Relaxed structures: P63/mmc Dy(10-10) on P-3m1 SrMg2Sb2(10-11)

4 cells of Dy(10-10) on 2 of SrMg2Sb2(10-11), with [2-423] along [2-1-1-3]; the film is strained by +3.3% and +0.0% in the plane and −1.1% along its normal. The learned potential PET-MAD placed the film on the substrate, for up to three pairs of terminations. DFT then relaxed up to 6 Å on each side of the interface, with the rest of the substrate held and the rest of the film rigid, and the same atoms of each slab alone.

The interface (Dy32Mg28Sb28Sr14), relaxed in r2SCAN+rVV10:
102
Lattice="2.3568 8.8251 0 -9.4272 0 0 0 0 50.4" pbc="T T F"
Mg -4.714 2.51 7.441
Mg 0 2.51 7.441
Sb -7.07 3.942 7.8
Sb -2.357 3.942 7.8
Sr -4.714 6.354 8.159
Sr 0 6.354 8.159
Sb -7.071 8.712 8.317
Sb -2.357 8.712 8.317
Mg -7.07 1.259 9.203
Mg -2.356 1.259 9.203
Mg -7.068 4.345 10.652
Mg -2.354 4.345 10.652
Sb -4.714 5.801 11.445
Sb 0 5.801 11.445
Sr -7.071 8.229 11.71
Sr -2.357 8.229 11.71
Sb -7.07 1.799 12
Sb -2.357 1.799 12
Mg -4.714 3.223 12.791
Mg 0 3.223 12.791
Mg -4.714 6.258 14.277
Mg 0 6.258 14.277
Sb -7.07 7.683 15.069
Sb -2.357 7.683 15.069
Sr -7.07 1.272 15.344
Sr -2.357 1.272 15.344
Sb -4.714 3.687 15.619
Sb 0 3.687 15.619
Mg -7.07 5.111 16.41
Mg -2.357 5.111 16.41
Mg -7.07 8.147 17.896
Mg -2.357 8.147 17.896
Sb -7.07 0.746 18.688
Sb -2.357 0.746 18.688
Sr -4.714 3.161 18.963
Sr 0 3.161 18.963
Sb -7.07 5.575 19.238
Sb -2.357 5.575 19.238
Mg -4.714 7 20.03
Mg 0 7 20.03
Mg -7.07 1.21 21.515
Mg -2.357 1.21 21.515
Sb -4.714 2.634 22.307
Sb 0 2.634 22.307
Sr -7.07 5.049 22.582
Sr -2.357 5.049 22.582
Sb -4.714 7.463 22.857
Sb 0 7.463 22.857
Mg -4.714 0.063 23.649
Mg 0 0.063 23.649
Mg -4.714 3.098 25.135
Mg 0 3.098 25.135
Sb -7.07 4.522 25.926
Sb -2.357 4.522 25.926
Sr -4.713 6.912 26.223
Sr -0.002 6.966 26.163
Sb 0.038 0.524 26.465
Sb -4.725 0.567 26.451
Mg -2.309 1.912 27.323
Mg -7.086 2.009 27.313
Mg -2.301 4.982 28.695
Mg -7.204 5.033 28.775
Sb -0.102 6.704 29.476
Sr -4.88 0.073 29.644
Sb -4.703 6.218 29.66
Sr -6.848 8.666 29.751
Sb -2.056 2.209 30.216
Sb -7.173 2.515 30.244
Mg -4.464 3.518 30.676
Mg -0.355 4.474 31.037
Dy -3.393 6.518 32.546
Dy -0.161 8.524 32.489
Dy -6.561 4.63 32.611
Dy 0.272 2.082 32.776
Dy -5.877 1.214 33.412
Dy -2.919 3.204 33.529
Dy -6.501 7.751 33.809
Dy -0.108 5.463 33.957
Dy -4.736 5.423 35.605
Dy -1.905 7.77 35.584
Dy -1.319 1.049 35.662
Dy -7.679 3.24 35.678
Dy -4.486 2.179 36.643
Dy -5.059 8.796 36.628
Dy -1.557 4.375 36.705
Dy 1.437 6.58 36.699
Dy 0.237 2.175 38.779
Dy -6.245 4.381 38.779
Dy -3.299 6.587 38.779
Dy -0.353 8.793 38.779
Dy -5.954 1.07 39.822
Dy -3.008 3.276 39.822
Dy -0.062 5.482 39.822
Dy -6.543 7.689 39.822
Dy -1.242 1.064 41.808
Dy -7.723 3.27 41.808
Dy -4.777 5.476 41.808
Dy -1.831 7.683 41.808
Dy -4.483 2.17 42.859
Dy -1.537 4.376 42.859
Dy 1.409 6.583 42.859
Dy -5.072 8.789 42.859

The strained slab of P63/mmc Dy(10-10) alone (Dy32), relaxed in r2SCAN+rVV10:
32
Lattice="2.3568 8.8251 0 -9.4272 0 0 0 0 24" pbc="T T F"
Dy 0.236 2.17 6.939
Dy -6.245 4.376 6.939
Dy -3.299 6.583 6.939
Dy -0.353 8.789 6.939
Dy -5.951 1.067 8.009
Dy -3.005 3.273 8.009
Dy -0.059 5.479 8.009
Dy -6.541 7.685 8.009
Dy -1.237 1.067 9.904
Dy -7.718 3.274 9.904
Dy -4.772 5.48 9.904
Dy -1.826 7.686 9.904
Dy -4.478 2.17 10.948
Dy -1.532 4.376 10.948
Dy 1.414 6.582 10.948
Dy -5.067 8.789 10.948
Dy 0.238 2.173 13.08
Dy -6.243 4.379 13.08
Dy -3.297 6.585 13.08
Dy -0.351 8.791 13.08
Dy -5.953 1.068 14.123
Dy -3.007 3.274 14.123
Dy -0.061 5.481 14.123
Dy -6.542 7.687 14.123
Dy -1.24 1.062 16.109
Dy -7.722 3.268 16.109
Dy -4.776 5.475 16.109
Dy -1.83 7.681 16.109
Dy -4.481 2.168 17.16
Dy -1.535 4.374 17.16
Dy 1.411 6.581 17.16
Dy -5.07 8.787 17.16
